Relaxed structures from a DFT study of N at the Σ13 (31-40)[0001] symmetric tilt grain boundary in hcp Ru

They can include metastable forms and reference structures, such as a clean host or a free molecule. Learned potentials proposed many of the starting structures, and made any amorphous part.

A periodic cell (NRu144), relaxed in r2SCAN with the first 24 atoms held:
145
Lattice="8.5247 0 0 4.2623 9.7498 0 0 0 23.9904" pbc="T T T"
Ru 3.197 2.252 0.565
Ru 7.459 2.252 0.565
Ru 5.328 8.077 0.669
Ru 9.591 8.077 0.669
Ru 7.459 9.561 0.87
Ru 11.722 9.561 0.87
Ru 5.328 5.434 0.982
Ru 9.591 5.434 0.982
Ru 3.197 6.902 1.822
Ru 7.459 6.902 1.822
Ru 5.328 2.799 1.96
Ru 9.591 2.799 1.96
Ru 5.328 7.674 22.031
Ru 9.591 7.674 22.031
Ru 3.197 2.027 22.169
Ru 7.459 2.027 22.169
Ru 1.066 0.559 23.008
Ru 5.328 0.559 23.008
Ru 3.197 4.686 23.12
Ru 7.459 4.686 23.12
Ru 5.328 3.202 23.321
Ru 9.591 3.202 23.321
Ru 3.197 7.127 23.426
Ru 7.459 7.127 23.426
Ru 3.199 4.314 2.212
Ru 7.461 4.313 2.211
Ru 1.068 0.191 2.477
Ru 5.331 0.191 2.478
Ru 3.2 1.635 3.035
Ru 7.462 1.633 3.035
Ru 5.33 7.285 3.231
Ru 9.593 7.285 3.231
Ru 7.463 8.794 3.57
Ru 11.725 8.793 3.573
Ru 5.333 4.681 3.74
Ru 9.594 4.682 3.738
Ru 3.201 6.148 4.317
Ru 7.464 6.149 4.314
Ru 1.07 2.048 4.523
Ru 5.332 2.048 4.523
Ru 3.201 3.552 4.856
Ru 7.464 3.551 4.855
Ru 5.334 9.187 5.07
Ru 9.595 9.188 5.072
Ru 3.201 0.922 5.612
Ru 7.463 0.923 5.615
Ru 5.333 6.552 5.809
Ru 9.598 6.555 5.807
Ru 7.466 8.059 6.17
Ru 11.728 8.058 6.17
Ru 5.335 3.942 6.366
Ru 9.594 3.943 6.364
Ru 3.206 5.423 6.909
Ru 7.469 5.428 6.892
Ru 1.067 1.308 7.124
Ru 5.334 1.317 7.121
Ru 3.206 2.814 7.459
Ru 7.466 2.818 7.462
Ru 5.334 8.455 7.662
Ru 9.598 8.456 7.669
Ru 3.213 0.178 8.229
Ru 7.458 0.178 8.228
Ru 5.34 5.816 8.405
Ru 9.609 5.824 8.402
Ru 7.467 7.314 8.742
Ru 3.203 7.323 8.756
Ru 5.33 3.234 8.949
Ru 9.624 3.219 8.941
Ru 3.21 4.686 9.518
Ru 7.468 4.704 9.517
Ru 1.075 0.53 9.723
Ru 5.341 0.553 9.754
Ru 3.219 2.053 10.017
Ru 7.438 2.056 10.03
Ru 5.337 7.716 10.163
Ru 9.597 7.712 10.17
Ru 7.452 9.209 10.966
Ru 11.726 9.188 10.982
Ru 9.608 5.12 11.089
Ru 5.347 5.085 11.156
N 8.135 3.786 11.269
Ru 3.259 6.565 11.336
Ru 7.442 6.62 11.339
Ru 9.585 2.452 11.391
Ru 5.28 2.607 11.432
Ru 5.34 7.521 12.578
Ru 9.613 7.481 12.567
Ru 7.413 1.641 12.703
Ru 3.215 1.66 12.676
Ru 1.064 0.204 12.871
Ru 5.311 0.16 12.871
Ru 3.204 4.317 12.978
Ru 7.414 4.343 13.015
Ru 5.313 2.844 13.831
Ru 9.6 2.835 13.809
Ru 3.191 6.945 13.967
Ru 7.461 6.934 13.977
Ru 5.307 5.434 14.235
Ru 9.59 5.424 14.25
Ru 7.455 9.547 14.492
Ru 11.718 9.547 14.485
Ru 9.587 8.107 15.045
Ru 5.323 8.101 15.057
Ru 3.189 2.457 15.238
Ru 7.453 2.468 15.238
Ru 1.057 0.954 15.575
Ru 5.321 0.954 15.584
Ru 3.189 5.058 15.757
Ru 7.451 5.065 15.785
Ru 5.322 3.592 16.329
Ru 9.582 3.59 16.325
Ru 7.456 7.694 16.538
Ru 11.718 7.696 16.538
Ru 5.322 6.196 16.871
Ru 9.589 6.19 16.867
Ru 3.19 0.557 17.078
Ru 7.456 0.556 17.078
Ru 5.326 8.822 17.627
Ru 9.587 8.822 17.624
Ru 3.193 3.187 17.821
Ru 7.455 3.187 17.825
Ru 1.062 1.681 18.179
Ru 5.325 1.681 18.178
Ru 3.194 5.797 18.377
Ru 7.456 5.8 18.384
Ru 5.325 4.314 18.923
Ru 9.588 4.315 18.92
Ru 7.457 8.431 19.14
Ru 11.719 8.43 19.136
Ru 5.325 6.927 19.47
Ru 9.589 6.927 19.468
Ru 3.194 1.279 19.674
Ru 7.457 1.277 19.675
Ru 5.326 9.561 20.252
Ru 9.589 9.56 20.251
Ru 3.195 3.92 20.419
Ru 7.458 3.92 20.422
Ru 1.064 2.413 20.759
Ru 5.327 2.413 20.759
Ru 3.195 6.513 20.955
Ru 7.458 6.513 20.955
Ru 5.326 5.069 21.514
Ru 9.589 5.069 21.514
Ru 7.459 9.189 21.778
Ru 11.721 9.189 21.778

A periodic cell (NRu144), relaxed in r2SCAN with the first 24 atoms held:
145
Lattice="8.5247 0 0 4.2623 9.7498 0 0 0 23.9904" pbc="T T T"
Ru 3.197 2.252 0.565
Ru 7.459 2.252 0.565
Ru 5.328 8.077 0.669
Ru 9.591 8.077 0.669
Ru 7.459 9.561 0.87
Ru 11.722 9.561 0.87
Ru 5.328 5.434 0.982
Ru 9.591 5.434 0.982
Ru 3.197 6.902 1.822
Ru 7.459 6.902 1.822
Ru 5.328 2.799 1.96
Ru 9.591 2.799 1.96
Ru 5.328 7.674 22.031
Ru 9.591 7.674 22.031
Ru 3.197 2.027 22.169
Ru 7.459 2.027 22.169
Ru 1.066 0.559 23.008
Ru 5.328 0.559 23.008
Ru 3.197 4.686 23.12
Ru 7.459 4.686 23.12
Ru 5.328 3.202 23.321
Ru 9.591 3.202 23.321
Ru 3.197 7.127 23.426
Ru 7.459 7.127 23.426
Ru 3.2 4.311 2.213
Ru 7.461 4.311 2.213
Ru 1.069 0.189 2.478
Ru 5.332 0.191 2.474
Ru 3.201 1.633 3.034
Ru 7.464 1.631 3.037
Ru 5.331 7.28 3.23
Ru 9.593 7.278 3.229
Ru 7.464 8.79 3.571
Ru 11.726 8.789 3.573
Ru 5.333 4.678 3.739
Ru 9.596 4.678 3.738
Ru 3.203 6.143 4.314
Ru 7.464 6.142 4.312
Ru 1.073 2.038 4.526
Ru 5.337 2.039 4.524
Ru 3.204 3.546 4.856
Ru 7.467 3.544 4.856
Ru 5.332 9.179 5.07
Ru 9.598 9.18 5.064
Ru 3.206 0.909 5.607
Ru 7.472 0.907 5.613
Ru 5.336 6.545 5.81
Ru 9.594 6.541 5.807
Ru 11.734 8.045 6.165
Ru 7.466 8.05 6.161
Ru 5.337 3.932 6.369
Ru 9.602 3.931 6.367
Ru 3.213 5.415 6.901
Ru 7.468 5.407 6.903
Ru 1.076 1.294 7.124
Ru 5.353 1.305 7.109
Ru 3.207 2.793 7.455
Ru 7.471 2.8 7.458
Ru 9.631 8.449 7.638
Ru 5.322 8.45 7.675
Ru 3.202 0.2 8.205
Ru 7.485 0.178 8.267
Ru 5.343 5.799 8.4
Ru 9.614 5.79 8.39
Ru 7.464 7.291 8.728
Ru 3.216 7.301 8.753
Ru 5.338 3.191 8.949
Ru 9.599 3.207 8.945
Ru 3.208 4.646 9.482
Ru 7.466 4.647 9.473
Ru 1.082 0.528 9.843
Ru 5.332 0.541 9.776
N 8.078 8.96 9.909
Ru 7.51 2.053 10.046
Ru 3.189 2.092 10.063
Ru 9.61 7.66 10.143
Ru 5.315 7.68 10.186
Ru 5.309 5.022 11.125
Ru 9.606 5.053 11.12
Ru 11.756 9.167 11.059
Ru 7.442 6.428 11.335
Ru 3.213 6.513 11.336
Ru 5.341 2.602 11.422
Ru 9.599 2.639 11.441
Ru 7.284 9.006 11.688
Ru 5.326 7.444 12.572
Ru 9.578 7.469 12.559
Ru 3.19 1.735 12.693
Ru 7.436 1.711 12.676
Ru 5.335 0.221 12.922
Ru 1.011 0.254 12.952
Ru 7.453 4.341 13.022
Ru 3.179 4.369 13.026
Ru 5.319 2.881 13.825
Ru 9.571 2.88 13.839
Ru 7.449 6.984 13.949
Ru 3.18 6.98 13.967
Ru 5.318 5.464 14.243
Ru 9.575 5.47 14.239
Ru 7.439 9.607 14.475
Ru 11.701 9.585 14.507
Ru 5.319 8.139 15.033
Ru 9.567 8.135 15.03
Ru 7.446 2.479 15.25
Ru 3.187 2.482 15.251
Ru 1.054 0.978 15.592
Ru 5.314 0.976 15.584
Ru 3.185 5.089 15.755
Ru 7.451 5.084 15.761
Ru 5.319 3.612 16.331
Ru 9.582 3.612 16.333
Ru 7.448 7.719 16.525
Ru 11.712 7.717 16.529
Ru 5.32 6.213 16.864
Ru 9.579 6.215 16.866
Ru 3.188 0.579 17.102
Ru 7.448 0.573 17.087
Ru 5.322 8.841 17.625
Ru 9.579 8.84 17.623
Ru 3.189 3.207 17.826
Ru 7.452 3.207 17.825
Ru 1.057 1.702 18.19
Ru 5.322 1.702 18.186
Ru 3.19 5.819 18.377
Ru 7.452 5.821 18.376
Ru 5.323 4.333 18.922
Ru 9.585 4.334 18.923
Ru 7.453 8.442 19.136
Ru 11.715 8.444 19.136
Ru 5.321 6.943 19.465
Ru 9.585 6.943 19.465
Ru 3.193 1.291 19.677
Ru 7.454 1.29 19.677
Ru 5.324 9.57 20.254
Ru 9.586 9.569 20.252
Ru 3.194 3.93 20.422
Ru 7.455 3.93 20.422
Ru 1.063 2.424 20.76
Ru 5.326 2.424 20.76
Ru 3.194 6.521 20.952
Ru 7.456 6.519 20.953
Ru 5.325 5.075 21.516
Ru 9.587 5.075 21.515
Ru 7.458 9.191 21.779
Ru 11.72 9.191 21.779

A periodic cell (NRu144), relaxed in r2SCAN with the first 24 atoms held:
145
Lattice="8.5247 0 0 4.2623 9.7498 0 0 0 23.9904" pbc="T T T"
Ru 3.197 2.252 0.565
Ru 7.459 2.252 0.565
Ru 5.328 8.077 0.669
Ru 9.591 8.077 0.669
Ru 7.459 9.561 0.87
Ru 11.722 9.561 0.87
Ru 5.328 5.434 0.982
Ru 9.591 5.434 0.982
Ru 3.197 6.902 1.822
Ru 7.459 6.902 1.822
Ru 5.328 2.799 1.96
Ru 9.591 2.799 1.96
Ru 5.328 7.674 22.031
Ru 9.591 7.674 22.031
Ru 3.197 2.027 22.169
Ru 7.459 2.027 22.169
Ru 1.066 0.559 23.008
Ru 5.328 0.559 23.008
Ru 3.197 4.686 23.12
Ru 7.459 4.686 23.12
Ru 5.328 3.202 23.321
Ru 9.591 3.202 23.321
Ru 3.197 7.127 23.426
Ru 7.459 7.127 23.426
Ru 3.196 4.316 2.211
Ru 7.459 4.317 2.21
Ru 1.065 0.2 2.475
Ru 5.327 0.2 2.473
Ru 3.196 1.645 3.038
Ru 7.459 1.646 3.038
Ru 5.327 7.3 3.229
Ru 9.59 7.3 3.228
Ru 7.458 8.805 3.567
Ru 11.721 8.806 3.567
Ru 5.327 4.696 3.733
Ru 9.589 4.696 3.734
Ru 3.196 6.167 4.313
Ru 7.458 6.168 4.31
Ru 1.064 2.069 4.524
Ru 5.327 2.068 4.523
Ru 3.194 3.57 4.854
Ru 7.458 3.57 4.852
Ru 5.327 9.209 5.066
Ru 9.59 9.209 5.065
Ru 3.195 0.946 5.615
Ru 7.457 0.945 5.612
Ru 5.327 6.581 5.8
Ru 9.587 6.581 5.801
Ru 7.459 8.086 6.165
Ru 11.72 8.084 6.163
Ru 5.325 3.969 6.364
Ru 9.588 3.968 6.368
Ru 3.193 5.454 6.896
Ru 7.455 5.454 6.897
Ru 1.065 1.343 7.125
Ru 5.325 1.346 7.123
Ru 3.194 2.846 7.46
Ru 7.456 2.846 7.458
Ru 5.326 8.494 7.662
Ru 9.589 8.492 7.655
Ru 3.195 0.217 8.237
Ru 7.456 0.217 8.234
Ru 5.32 5.862 8.38
Ru 9.59 5.862 8.389
Ru 7.458 7.36 8.738
Ru 11.722 7.364 8.734
Ru 5.312 3.265 8.946
Ru 9.597 3.265 8.953
Ru 3.186 4.732 9.506
Ru 7.456 4.719 9.469
Ru 1.068 0.6 9.757
Ru 5.322 0.606 9.751
Ru 3.189 2.106 10.042
Ru 7.464 2.106 10.009
Ru 5.327 7.75 10.16
Ru 9.587 7.767 10.158
Ru 9.53 5.145 11.035
Ru 7.464 9.232 10.98
Ru 11.734 9.244 10.972
Ru 5.371 5.111 11.059
Ru 3.159 6.633 11.297
Ru 7.448 6.6 11.302
Ru 5.365 2.583 11.412
Ru 9.586 2.622 11.447
Ru 5.307 7.505 12.561
Ru 9.572 7.496 12.57
Ru 3.178 1.631 12.677
Ru 7.473 1.638 12.652
Ru 2.789 4.289 12.688
N 4.704 4.296 12.726
Ru 1.075 0.176 12.851
Ru 5.333 0.193 12.855
Ru 7.562 4.292 12.945
Ru 5.426 2.782 13.84
Ru 9.548 2.772 13.846
Ru 3.181 6.91 13.953
Ru 7.458 6.917 13.965
Ru 5.375 5.418 14.228
Ru 9.566 5.41 14.256
Ru 7.467 9.52 14.493
Ru 11.733 9.51 14.488
Ru 5.333 8.061 15.045
Ru 9.597 8.069 15.047
Ru 3.199 2.42 15.245
Ru 7.467 2.408 15.284
Ru 1.072 0.904 15.602
Ru 5.329 0.901 15.6
Ru 3.194 5.043 15.788
Ru 7.459 5.035 15.768
Ru 5.321 3.563 16.336
Ru 9.606 3.569 16.331
Ru 7.466 7.669 16.538
Ru 11.73 7.672 16.538
Ru 5.333 6.168 16.882
Ru 9.595 6.167 16.875
Ru 3.2 0.535 17.082
Ru 7.461 0.525 17.093
Ru 5.333 8.802 17.627
Ru 9.594 8.802 17.63
Ru 3.201 3.167 17.829
Ru 7.463 3.168 17.824
Ru 1.069 1.66 18.182
Ru 5.33 1.663 18.18
Ru 3.199 5.776 18.372
Ru 7.462 5.778 18.382
Ru 5.333 4.298 18.922
Ru 9.59 4.299 18.923
Ru 7.463 8.414 19.138
Ru 11.724 8.411 19.14
Ru 5.332 6.909 19.47
Ru 9.591 6.91 19.47
Ru 3.2 1.26 19.677
Ru 7.462 1.262 19.678
Ru 5.33 9.547 20.251
Ru 9.593 9.547 20.253
Ru 3.199 3.913 20.421
Ru 7.461 3.912 20.423
Ru 1.067 2.401 20.761
Ru 5.33 2.4 20.762
Ru 3.2 6.503 20.958
Ru 7.46 6.503 20.96
Ru 5.329 5.063 21.517
Ru 9.592 5.063 21.517
Ru 7.46 9.186 21.777
Ru 11.723 9.186 21.777

A periodic cell (NRu144), relaxed in r2SCAN with the first 24 atoms held:
145
Lattice="8.5247 0 0 4.2623 9.7498 0 0 0 23.9904" pbc="T T T"
Ru 3.197 2.252 0.565
Ru 7.459 2.252 0.565
Ru 5.328 8.077 0.669
Ru 9.591 8.077 0.669
Ru 7.459 9.561 0.87
Ru 11.722 9.561 0.87
Ru 5.328 5.434 0.982
Ru 9.591 5.434 0.982
Ru 3.197 6.902 1.822
Ru 7.459 6.902 1.822
Ru 5.328 2.799 1.96
Ru 9.591 2.799 1.96
Ru 5.328 7.674 22.031
Ru 9.591 7.674 22.031
Ru 3.197 2.027 22.169
Ru 7.459 2.027 22.169
Ru 1.066 0.559 23.008
Ru 5.328 0.559 23.008
Ru 3.197 4.686 23.12
Ru 7.459 4.686 23.12
Ru 5.328 3.202 23.321
Ru 9.591 3.202 23.321
Ru 3.197 7.127 23.426
Ru 7.459 7.127 23.426
Ru 3.198 4.314 2.208
Ru 7.46 4.314 2.214
Ru 1.066 0.189 2.477
Ru 5.33 0.189 2.477
Ru 3.198 1.636 3.032
Ru 7.461 1.628 3.036
Ru 5.33 7.284 3.23
Ru 9.589 7.284 3.23
Ru 7.46 8.792 3.57
Ru 11.723 8.789 3.573
Ru 5.328 4.681 3.736
Ru 9.593 4.681 3.736
Ru 3.199 6.15 4.311
Ru 7.46 6.142 4.308
Ru 1.062 2.047 4.523
Ru 5.335 2.047 4.524
Ru 7.461 3.548 4.853
Ru 3.198 3.55 4.851
Ru 5.331 9.187 5.071
Ru 9.592 9.187 5.07
Ru 3.201 0.929 5.579
Ru 7.461 0.915 5.614
Ru 5.332 6.552 5.808
Ru 9.59 6.553 5.808
Ru 7.463 8.071 6.179
Ru 11.724 8.055 6.164
Ru 5.335 3.94 6.361
Ru 9.589 3.939 6.36
Ru 3.2 5.419 6.897
Ru 7.462 5.418 6.911
Ru 1.07 1.299 7.114
Ru 5.329 1.3 7.112
Ru 3.198 2.828 7.44
Ru 7.46 2.803 7.456
Ru 5.315 8.445 7.668
Ru 9.613 8.444 7.669
Ru 3.193 0.148 8.187
Ru 7.471 0.168 8.259
Ru 5.33 5.801 8.393
Ru 9.594 5.803 8.393
Ru 3.203 7.313 8.746
Ru 7.461 7.281 8.714
Ru 5.322 3.221 8.944
Ru 9.601 3.224 8.943
Ru 7.463 4.637 9.47
Ru 3.201 4.71 9.476
Ru 1.068 0.5 9.825
Ru 5.331 0.491 9.834
Ru 7.468 2.045 10.03
Ru 3.188 2.124 10.034
N 3.304 0.179 10.144
Ru 5.316 7.672 10.185
Ru 9.618 7.664 10.181
Ru 11.725 9.168 11.015
Ru 5.306 5.019 11.111
Ru 9.611 5.02 11.113
Ru 7.456 6.408 11.311
Ru 3.194 6.52 11.346
Ru 5.366 2.618 11.437
Ru 9.564 2.617 11.435
Ru 7.437 8.892 11.75
Ru 5.349 7.411 12.573
Ru 9.564 7.42 12.57
Ru 3.197 1.716 12.705
Ru 7.462 1.689 12.69
Ru 1.03 0.208 12.933
Ru 5.364 0.208 12.93
Ru 7.459 4.311 13.03
Ru 3.196 4.358 13.029
Ru 5.333 2.859 13.835
Ru 9.584 2.86 13.834
Ru 7.457 6.938 13.968
Ru 3.194 6.957 13.975
Ru 5.327 5.439 14.255
Ru 9.588 5.441 14.253
Ru 7.457 9.575 14.47
Ru 11.719 9.564 14.514
Ru 5.333 8.117 15.032
Ru 9.582 8.116 15.033
Ru 3.196 2.461 15.244
Ru 7.458 2.456 15.257
Ru 1.068 0.953 15.589
Ru 5.323 0.954 15.588
Ru 3.195 5.068 15.763
Ru 7.458 5.051 15.779
Ru 5.324 3.588 16.336
Ru 9.592 3.588 16.336
Ru 7.458 7.702 16.526
Ru 11.721 7.7 16.531
Ru 5.329 6.194 16.87
Ru 9.587 6.194 16.87
Ru 3.195 0.562 17.104
Ru 7.458 0.555 17.091
Ru 5.331 8.825 17.626
Ru 9.586 8.824 17.625
Ru 3.196 3.191 17.827
Ru 7.459 3.192 17.828
Ru 1.065 1.685 18.19
Ru 5.328 1.685 18.19
Ru 3.196 5.806 18.381
Ru 7.459 5.807 18.382
Ru 5.327 4.322 18.923
Ru 9.591 4.322 18.923
Ru 7.459 8.432 19.137
Ru 11.721 8.433 19.138
Ru 5.327 6.931 19.469
Ru 9.59 6.931 19.468
Ru 3.197 1.28 19.681
Ru 7.459 1.278 19.681
Ru 5.328 9.562 20.253
Ru 9.59 9.562 20.253
Ru 3.197 3.924 20.424
Ru 7.459 3.924 20.422
Ru 1.066 2.416 20.762
Ru 5.328 2.416 20.762
Ru 3.196 6.513 20.956
Ru 7.459 6.513 20.956
Ru 5.328 5.07 21.517
Ru 9.589 5.07 21.516
Ru 7.46 9.189 21.779
Ru 11.722 9.19 21.778

A periodic cell (NRu144), relaxed in r2SCAN with the first 24 atoms held:
145
Lattice="8.5247 0 0 4.2623 9.7498 0 0 0 23.9904" pbc="T T T"
Ru 3.197 2.252 0.565
Ru 7.459 2.252 0.565
Ru 5.328 8.077 0.669
Ru 9.591 8.077 0.669
Ru 7.459 9.561 0.87
Ru 11.722 9.561 0.87
Ru 5.328 5.434 0.982
Ru 9.591 5.434 0.982
Ru 3.197 6.902 1.822
Ru 7.459 6.902 1.822
Ru 5.328 2.799 1.96
Ru 9.591 2.799 1.96
Ru 5.328 7.674 22.031
Ru 9.591 7.674 22.031
Ru 3.197 2.027 22.169
Ru 7.459 2.027 22.169
Ru 1.066 0.559 23.008
Ru 5.328 0.559 23.008
Ru 3.197 4.686 23.12
Ru 7.459 4.686 23.12
Ru 5.328 3.202 23.321
Ru 9.591 3.202 23.321
Ru 3.197 7.127 23.426
Ru 7.459 7.127 23.426
Ru 3.198 4.314 2.211
Ru 7.459 4.314 2.212
Ru 1.065 0.194 2.473
Ru 5.329 0.193 2.476
Ru 3.198 1.636 3.033
Ru 7.459 1.637 3.032
Ru 5.328 7.289 3.23
Ru 9.591 7.288 3.23
Ru 7.459 8.796 3.569
Ru 11.723 8.796 3.572
Ru 5.329 4.688 3.737
Ru 9.591 4.688 3.735
Ru 3.197 6.153 4.309
Ru 7.46 6.154 4.309
Ru 5.328 2.049 4.519
Ru 1.067 2.052 4.514
Ru 7.46 3.556 4.848
Ru 3.197 3.557 4.851
Ru 5.329 9.189 5.069
Ru 9.59 9.188 5.069
Ru 3.198 0.922 5.604
Ru 7.458 0.926 5.606
Ru 5.327 6.547 5.8
Ru 9.593 6.555 5.803
Ru 7.459 8.061 6.166
Ru 11.724 8.059 6.171
Ru 5.329 3.943 6.361
Ru 9.593 3.944 6.358
Ru 3.198 5.428 6.899
Ru 7.458 5.427 6.895
Ru 1.069 1.321 7.108
Ru 5.327 1.318 7.112
Ru 3.203 2.821 7.446
Ru 7.463 2.824 7.453
Ru 5.326 8.481 7.669
Ru 9.592 8.461 7.665
Ru 3.214 0.19 8.221
Ru 7.436 0.193 8.179
Ru 5.327 5.819 8.392
Ru 9.59 5.825 8.397
Ru 7.453 7.327 8.733
Ru 11.721 7.345 8.774
Ru 5.331 3.235 8.944
Ru 9.596 3.248 8.93
Ru 3.201 4.674 9.485
Ru 7.46 4.678 9.48
Ru 1.082 0.522 9.639
Ru 5.322 0.536 9.751
Ru 3.225 2.074 10.022
Ru 7.435 2.11 10.007
Ru 5.355 7.666 10.163
Ru 9.533 7.685 10.162
Ru 11.702 9.06 10.994
Ru 7.471 9.164 10.987
Ru 5.324 5.041 11.124
Ru 9.586 5.05 11.11
Ru 3.189 6.504 11.312
Ru 7.457 6.523 11.336
N 8.729 0.764 11.422
Ru 5.32 2.615 11.428
Ru 9.663 2.648 11.441
Ru 5.335 7.442 12.569
Ru 9.605 7.478 12.557
Ru 3.234 1.659 12.681
Ru 7.44 1.682 12.698
Ru 5.313 0.152 12.91
Ru 1.093 0.09 13.041
Ru 3.184 4.305 12.997
Ru 7.447 4.316 13.03
Ru 5.293 2.856 13.832
Ru 9.606 2.864 13.84
Ru 3.201 6.94 13.968
Ru 7.47 6.939 13.969
Ru 5.327 5.428 14.243
Ru 9.592 5.434 14.236
Ru 7.476 9.539 14.523
Ru 11.701 9.539 14.545
Ru 5.326 8.089 15.066
Ru 9.59 8.093 15.052
Ru 7.459 2.462 15.23
Ru 3.197 2.455 15.255
Ru 1.069 0.951 15.586
Ru 5.332 0.955 15.592
Ru 3.195 5.055 15.761
Ru 7.459 5.058 15.759
Ru 5.33 3.584 16.334
Ru 9.589 3.584 16.336
Ru 7.46 7.688 16.543
Ru 11.72 7.688 16.542
Ru 5.328 6.176 16.882
Ru 9.59 6.184 16.874
Ru 3.196 0.554 17.093
Ru 7.46 0.559 17.09
Ru 5.328 8.819 17.628
Ru 9.59 8.821 17.627
Ru 3.196 3.186 17.831
Ru 7.459 3.187 17.83
Ru 1.065 1.683 18.195
Ru 5.329 1.68 18.186
Ru 3.196 5.793 18.385
Ru 7.461 5.796 18.386
Ru 5.329 4.316 18.925
Ru 9.591 4.315 18.926
Ru 7.459 8.428 19.14
Ru 11.723 8.428 19.138
Ru 5.328 6.924 19.47
Ru 9.591 6.925 19.468
Ru 3.199 1.276 19.681
Ru 7.458 1.276 19.681
Ru 5.329 9.56 20.255
Ru 9.591 9.559 20.253
Ru 3.198 3.92 20.423
Ru 7.459 3.92 20.422
Ru 1.066 2.412 20.763
Ru 5.328 2.412 20.763
Ru 3.197 6.512 20.957
Ru 7.46 6.511 20.957
Ru 5.328 5.069 21.517
Ru 9.59 5.069 21.518
Ru 7.46 9.189 21.78
Ru 11.722 9.188 21.781

A periodic cell (NRu144), relaxed in r2SCAN with the first 24 atoms held:
145
Lattice="8.5247 0 0 4.2623 9.7498 0 0 0 23.9904" pbc="T T T"
Ru 3.197 2.252 0.565
Ru 7.459 2.252 0.565
Ru 5.328 8.077 0.669
Ru 9.591 8.077 0.669
Ru 7.459 9.561 0.87
Ru 11.722 9.561 0.87
Ru 5.328 5.434 0.982
Ru 9.591 5.434 0.982
Ru 3.197 6.902 1.822
Ru 7.459 6.902 1.822
Ru 5.328 2.799 1.96
Ru 9.591 2.799 1.96
Ru 5.328 7.674 22.031
Ru 9.591 7.674 22.031
Ru 3.197 2.027 22.169
Ru 7.459 2.027 22.169
Ru 1.066 0.559 23.008
Ru 5.328 0.559 23.008
Ru 3.197 4.686 23.12
Ru 7.459 4.686 23.12
Ru 5.328 3.202 23.321
Ru 9.591 3.202 23.321
Ru 3.197 7.127 23.426
Ru 7.459 7.127 23.426
Ru 3.197 4.311 2.212
Ru 7.46 4.313 2.212
Ru 1.065 0.19 2.476
Ru 5.327 0.188 2.478
Ru 3.197 1.63 3.031
Ru 7.459 1.631 3.032
Ru 5.328 7.277 3.225
Ru 9.59 7.278 3.227
Ru 7.458 8.79 3.573
Ru 11.72 8.791 3.569
Ru 5.328 4.675 3.739
Ru 9.59 4.675 3.74
Ru 3.196 6.143 4.308
Ru 7.459 6.139 4.311
Ru 1.066 2.039 4.519
Ru 5.326 2.039 4.522
Ru 3.196 3.541 4.853
Ru 7.459 3.541 4.853
Ru 5.325 9.179 5.069
Ru 9.589 9.177 5.07
Ru 3.195 0.908 5.605
Ru 7.457 0.912 5.604
Ru 5.327 6.543 5.801
Ru 9.585 6.542 5.812
Ru 7.457 8.045 6.165
Ru 11.719 8.046 6.165
Ru 5.326 3.933 6.363
Ru 9.596 3.931 6.366
Ru 3.195 5.424 6.869
Ru 7.459 5.415 6.892
Ru 1.063 1.295 7.119
Ru 5.321 1.298 7.117
Ru 3.195 2.814 7.474
Ru 7.46 2.806 7.453
Ru 5.327 8.437 7.653
Ru 9.586 8.442 7.661
Ru 3.196 0.151 8.22
Ru 7.447 0.154 8.221
Ru 5.325 5.806 8.389
Ru 9.589 5.795 8.391
Ru 11.71 7.314 8.735
Ru 7.465 7.307 8.751
Ru 5.338 3.198 8.941
Ru 9.57 3.194 8.96
Ru 3.261 4.629 9.485
Ru 7.438 4.659 9.476
Ru 1.06 0.499 9.701
Ru 5.321 0.512 9.753
Ru 3.198 2.006 10.008
Ru 7.426 2.033 10.008
Ru 5.317 7.704 10.158
Ru 9.582 7.679 10.169
Ru 7.452 9.158 10.992
Ru 11.703 9.226 10.975
Ru 5.407 5.02 11.141
N 2.683 4.75 11.326
Ru 9.308 4.845 11.269
Ru 7.417 6.559 11.338
Ru 9.56 2.412 11.388
Ru 5.309 2.573 11.428
Ru 3.271 6.595 11.357
Ru 5.339 7.515 12.576
Ru 9.588 7.515 12.555
Ru 3.2 1.647 12.669
Ru 7.436 1.665 12.663
Ru 1.057 0.176 12.917
Ru 5.325 0.175 12.893
Ru 3.323 4.299 13.08
Ru 7.407 4.346 13.081
Ru 5.355 2.825 13.839
Ru 9.575 2.866 13.782
Ru 3.193 6.983 13.982
Ru 7.477 6.974 13.974
Ru 5.338 5.46 14.277
Ru 9.582 5.45 14.261
Ru 7.461 9.566 14.507
Ru 11.722 9.568 14.509
Ru 5.333 8.122 15.06
Ru 9.592 8.124 15.057
Ru 3.199 2.475 15.225
Ru 7.47 2.47 15.239
Ru 1.071 0.977 15.577
Ru 5.328 0.967 15.599
Ru 3.2 5.088 15.787
Ru 7.468 5.082 15.77
Ru 5.333 3.604 16.327
Ru 9.602 3.605 16.322
Ru 7.462 7.705 16.545
Ru 11.724 7.707 16.545
Ru 5.332 6.205 16.881
Ru 9.592 6.205 16.877
Ru 3.195 0.565 17.089
Ru 7.466 0.568 17.088
Ru 5.33 8.833 17.631
Ru 9.594 8.83 17.63
Ru 3.201 3.198 17.822
Ru 7.464 3.198 17.821
Ru 1.069 1.693 18.183
Ru 5.33 1.691 18.183
Ru 3.201 5.811 18.388
Ru 7.463 5.809 18.387
Ru 5.332 4.324 18.924
Ru 9.593 4.324 18.92
Ru 7.461 8.44 19.139
Ru 11.724 8.44 19.142
Ru 5.331 6.937 19.475
Ru 9.592 6.936 19.473
Ru 3.199 1.287 19.677
Ru 7.462 1.288 19.676
Ru 5.33 9.568 20.256
Ru 9.593 9.568 20.255
Ru 3.199 3.925 20.421
Ru 7.462 3.925 20.421
Ru 1.067 2.42 20.759
Ru 5.33 2.419 20.761
Ru 3.198 6.516 20.957
Ru 7.462 6.516 20.958
Ru 5.33 5.071 21.516
Ru 9.592 5.071 21.515
Ru 7.461 9.191 21.782
Ru 11.723 9.191 21.782
